Relaxed structures: R-3 CaSnO3(01-12) on Fm-3m CaF2(110)

2 cells of CaSnO3(01-12) on 3 of CaF2(110), with [2-1-10] along [001]; the film is strained by −1.4% and −4.0% in the plane and +2.8% along its normal. The learned potential PET-MAD placed the film on the substrate, for up to three pairs of terminations. DFT then relaxed up to 6 Å on each side of the interface, with the rest of the substrate held and the rest of the film rigid, and the same atoms of each slab alone.

The strained slab of R-3 CaSnO3(01-12) alone (20 Ca, 60 O and 20 Sn atoms), relaxed in r2SCAN+rVV10:
100
Lattice="0 5.4269 0 -11.5121 0 0 0 0 33.6" pbc="T T F"
O -7.443 0.342 7.154
O -1.687 0.342 7.153
Ca -6.567 3.736 7.427
Ca -0.811 3.736 7.427
O -10.249 4.647 7.5
O -4.493 4.647 7.5
Sn -9.186 0.879 7.847
Sn -3.43 0.879 7.847
O -10.762 2.067 8.277
O -5.006 2.067 8.277
O -8.178 2.593 8.587
O -2.422 2.593 8.587
Sn -9.767 3.644 9.298
Sn -4.011 3.644 9.298
Ca -6.611 0.95 9.433
Ca -0.854 0.95 9.433
O -8.854 0.014 9.685
O -3.098 0.014 9.685
O -5.931 4.241 9.875
O -0.175 4.241 9.875
O -9.799 2.938 11.235
O -4.043 2.938 11.235
O -6.833 1.781 11.572
O -1.077 1.781 11.572
Ca -9.009 0.885 11.736
Ca -3.253 0.885 11.736
Sn -5.937 3.587 11.828
Sn -0.181 3.587 11.828
O -7.476 4.692 12.546
O -1.72 4.692 12.546
O -10.639 5.167 12.749
O -4.883 5.167 12.749
Sn -6.427 0.858 13.46
Sn -0.671 0.858 13.46
Ca -9.096 3.583 13.618
Ca -3.341 3.583 13.618
O -11.278 2.659 13.727
O -5.522 2.659 13.727
O -8.335 1.499 14.03
O -2.579 1.499 14.03
O -6.449 0.218 15.419
O -0.692 0.218 15.419
O -9.264 4.487 15.721
O -3.508 4.487 15.721
Ca -11.443 3.562 15.831
Ca -5.686 3.562 15.831
Sn -8.356 0.86 15.99
Sn -2.6 0.86 15.99
O -9.901 1.978 16.7
O -4.145 1.978 16.7
O -7.307 2.453 16.904
O -1.551 2.453 16.904
Sn -8.852 3.571 17.614
Sn -3.096 3.571 17.614
Ca -5.765 0.87 17.772
Ca -0.009 0.87 17.772
O -7.947 5.372 17.881
O -2.191 5.372 17.881
O -10.759 4.212 18.184
O -5.003 4.212 18.184
O -8.873 2.932 19.573
O -3.117 2.932 19.573
O -5.933 1.774 19.875
O -0.176 1.774 19.875
Ca -8.111 0.848 19.985
Ca -2.355 0.848 19.985
Sn -10.781 3.574 20.144
Sn -5.025 3.574 20.144
O -6.57 4.692 20.854
O -0.814 4.692 20.854
O -9.732 5.167 21.057
O -3.976 5.167 21.057
Sn -11.271 0.846 21.779
Sn -5.515 0.846 21.779
Ca -8.199 3.548 21.874
Ca -2.443 3.548 21.874
O -10.375 2.654 22.033
O -4.619 2.654 22.033
O -7.415 1.491 22.36
O -1.659 1.491 22.36
O -11.282 0.192 23.727
O -5.526 0.192 23.727
O -8.364 4.42 23.919
O -2.607 4.42 23.919
Ca -10.594 3.486 24.176
Ca -4.838 3.486 24.176
Sn -7.447 0.786 24.302
Sn -1.691 0.786 24.302
O -9.033 1.839 25.019
O -3.277 1.839 25.019
O -6.446 2.365 25.322
O -0.69 2.365 25.322
Sn -8.022 3.554 25.767
Sn -2.266 3.554 25.767
O -6.966 5.223 26.112
O -1.21 5.223 26.112
Ca -10.643 0.701 26.196
Ca -4.887 0.701 26.196
O -9.774 4.088 26.452
O -4.018 4.088 26.452
